Relaxed surfaces of NiWP2O9 (Pnma)

Miller indices refer to the conventional cell with roughly a = 14.0 Å, b = 6.4 Å, c = 8.0 Å. A slab's termination, or an adsorbate's site, needn't be the most stable one. Unless it was free, the lattice is the bulk crystal's, which may come from another functional.

A (001) slab (8 Ni, 72 O, 16 P and 8 W atoms, net moment 16 μB), relaxed in r2SCAN+U:
104
Lattice="6.3363 0 0 0 13.9042 0 0 0 31.7878" pbc="T T F"
O 1.584 7.227 7.292
O 4.752 7.885 7.302
O 4.752 10.492 7.89
P 1.584 7.836 8.609
W 4.752 8.754 8.738
O 0.348 8.706 9.012
O 2.82 8.706 9.012
P 4.752 11.443 9.175
O 3.493 12.304 9.154
O 6.012 12.304 9.154
O 1.584 3.877 9.46
O 1.584 6.724 9.791
O 4.752 7.316 10.135
O 4.752 10.35 10.25
Ni 0.043 13.828 10.168
Ni 3.125 13.828 10.168
O 0.326 1.791 10.259
O 2.843 1.791 10.259
P 1.584 2.62 10.39
O 3.522 5.258 10.844
O 5.982 5.258 10.844
W 1.584 5.267 10.94
P 4.752 6.151 11.095
O 1.584 13.169 11.349
O 4.752 13.754 11.387
O 1.584 3.46 11.745
O 1.584 10.537 11.783
O 1.584 6.061 12.542
O 4.752 6.578 12.551
W 1.584 12.123 12.84
P 4.752 13.117 12.766
O 3.516 12.224 12.936
O 5.988 12.224 12.936
O 0.303 8.678 13.005
O 2.865 8.678 13.005
P 1.584 9.438 12.982
O 4.752 3.097 13.76
Ni 0.012 6.862 13.772
Ni 3.156 6.862 13.772
O 4.752 0.254 13.873
O 1.584 10.623 14.083
O 1.584 13.471 14.257
P 4.752 4.354 14.717
O 3.474 5.128 14.68
O 6.03 5.128 14.68
O 0.35 1.59 15.019
O 2.818 1.59 15.019
O 1.584 7.17 15.08
O 4.752 7.74 15.07
W 4.752 1.706 15.214
P 1.584 0.714 15.292
O 4.752 10.353 15.727
O 4.752 3.4 16.06
P 1.584 7.666 16.495
W 4.752 8.658 16.573
O 1.584 0.218 16.708
O 4.752 0.788 16.717
O 0.35 8.542 16.769
O 2.818 8.542 16.769
P 4.752 11.306 17.071
O 3.474 12.08 17.107
O 6.03 12.08 17.107
O 1.584 6.519 17.531
O 1.584 3.671 17.704
O 4.752 7.206 17.915
O 4.752 10.049 18.027
Ni 0.012 13.814 18.016
Ni 3.156 13.814 18.016
O 0.303 1.725 18.782
O 2.865 1.725 18.782
P 1.584 2.486 18.805
W 1.584 5.171 18.948
O 3.516 5.271 18.852
O 5.988 5.271 18.852
P 4.752 6.165 19.022
O 1.584 13.013 19.246
O 4.752 13.53 19.236
O 1.584 3.585 20.005
O 1.584 10.412 20.042
O 1.584 6.216 20.438
O 4.752 6.802 20.401
P 4.752 13.103 20.693
W 1.584 12.219 20.848
O 3.522 12.21 20.944
O 5.982 12.21 20.944
P 1.584 9.572 21.398
O 4.752 3.398 21.538
O 0.326 8.743 21.529
O 2.843 8.743 21.529
Ni 0.043 6.876 21.62
Ni 3.125 6.876 21.62
O 4.752 0.364 21.653
O 1.584 13.676 21.997
O 1.584 10.829 22.328
P 4.752 4.491 22.613
O 3.493 5.351 22.634
O 6.012 5.351 22.634
O 0.348 1.754 22.776
O 2.82 1.754 22.776
W 4.752 1.802 23.05
P 1.584 0.884 23.179
O 4.752 3.54 23.898
O 1.584 0.275 24.496
O 4.752 0.933 24.486
